Relaxed crystal structures

RbFe2S3 (Cmcm), relaxed in r2SCAN+rVV10:
{"group": "Cmcm", "cell": {"a": 9.112, "b": 11.13, "c": 5.463}, "sites": [["Rb", "4c", 0.5, 0.1684, 0.25], ["Fe", "8e", 0.3543, 0.5, 0], ["S", "4c", 0.5, 0.617, 0.25], ["S", "8g", 0.2229, 0.3879, 0.25]]}

K2TiO2S (Cmcm), relaxed in r2SCAN+rVV10:
{"group": "Cmcm", "cell": {"a": 10.066, "b": 8.135, "c": 5.445}, "sites": [["K", "8g", 0.176, 0.1701, 0.25], ["Ti", "4c", 0, 0.5634, 0.25], ["O", "8e", 0.3753, 0, 0], ["S", "4c", 0, 0.8419, 0.25]]}

Na2TiO2S (Cmcm), relaxed in r2SCAN+rVV10:
{"group": "Cmcm", "cell": {"a": 9.216, "b": 8.103, "c": 5.287}, "sites": [["Na", "8g", 0.178, 0.1299, 0.25], ["Ti", "4c", 0, 0.5652, 0.25], ["O", "8e", 0.3628, 0, 0], ["S", "4c", 0, 0.8456, 0.25]]}

K2GeO2S (Cmcm), relaxed in r2SCAN+rVV10:
{"group": "Cmcm", "cell": {"a": 10.025, "b": 8.044, "c": 5.348}, "sites": [["K", "8g", 0.178, 0.1706, 0.25], ["Ge", "4c", 0, 0.562, 0.25], ["O", "8e", 0.3776, 0, 0], ["S", "4c", 0, 0.8355, 0.25]]}

Rb2GeO2S (C2/c), relaxed in r2SCAN+rVV10:
{"group": "C2/c", "cell": {"a": 10.509, "b": 8.375, "c": 5.408, "beta": 89.48}, "sites": [["Rb", "8f", 0.1776, 0.1616, 0.2482], ["Ge", "4e", 0, 0.5591, 0.25], ["O", "8f", 0.3859, 0.0271, 0.9674], ["S", "4e", 0, 0.8242, 0.25]]}

K2VO2S (Cmcm), relaxed in r2SCAN+rVV10:
{"group": "Cmcm", "cell": {"a": 9.954, "b": 8.029, "c": 5.391}, "sites": [["K", "8g", 0.1778, 0.1755, 0.25], ["V", "4c", 0, 0.5703, 0.25], ["O", "8e", 0.3783, 0, 0], ["S", "4c", 0, 0.8443, 0.25]]}

K2TiO2Te (Cmcm), relaxed in r2SCAN+rVV10:
{"group": "Cmcm", "cell": {"a": 10.584, "b": 9.724, "c": 5.495}, "sites": [["K", "8g", 0.1941, 0.1325, 0.25], ["Ti", "4c", 0, 0.5463, 0.25], ["O", "8e", 0.382, 0, 0], ["Te", "4c", 0, 0.8236, 0.25]]}

K2TiO2Se (Cmcm), relaxed in r2SCAN+rVV10:
{"group": "Cmcm", "cell": {"a": 10.197, "b": 8.459, "c": 5.479}, "sites": [["K", "8g", 0.1811, 0.1683, 0.25], ["Ti", "4c", 0, 0.5577, 0.25], ["O", "8e", 0.3769, 0, 0], ["Se", "4c", 0, 0.842, 0.25]]}

Si2O3S (Cmcm), relaxed in r2SCAN+rVV10:
{"group": "Cmcm", "cell": {"a": 6.01, "b": 12.666, "c": 5.214}, "sites": [["Si", "8g", 0.2411, 0.0741, 0.25], ["O", "8e", 0.2577, 0, 0], ["O", "4c", 0, 0.1323, 0.25], ["S", "4c", 0.5, 0.1876, 0.25]]}

KFe2S3 (Cmcm), relaxed in r2SCAN+rVV10:
{"group": "Cmcm", "cell": {"a": 8.91, "b": 10.941, "c": 5.429}, "sites": [["K", "4c", 0.5, 0.1693, 0.25], ["Fe", "8e", 0.3511, 0.5, 0], ["S", "4c", 0.5, 0.6187, 0.25], ["S", "8g", 0.217, 0.3852, 0.25]]}

K2TiO2S (Cmcm), relaxed in r2SCAN:
{"group": "Cmcm", "cell": {"a": 10.155, "b": 8.242, "c": 5.456}, "sites": [["K", "8g", 0.176, 0.166, 0.25], ["Ti", "4c", 0, 0.5627, 0.25], ["O", "8e", 0.3765, 0, 0], ["S", "4c", 0, 0.8387, 0.25]]}
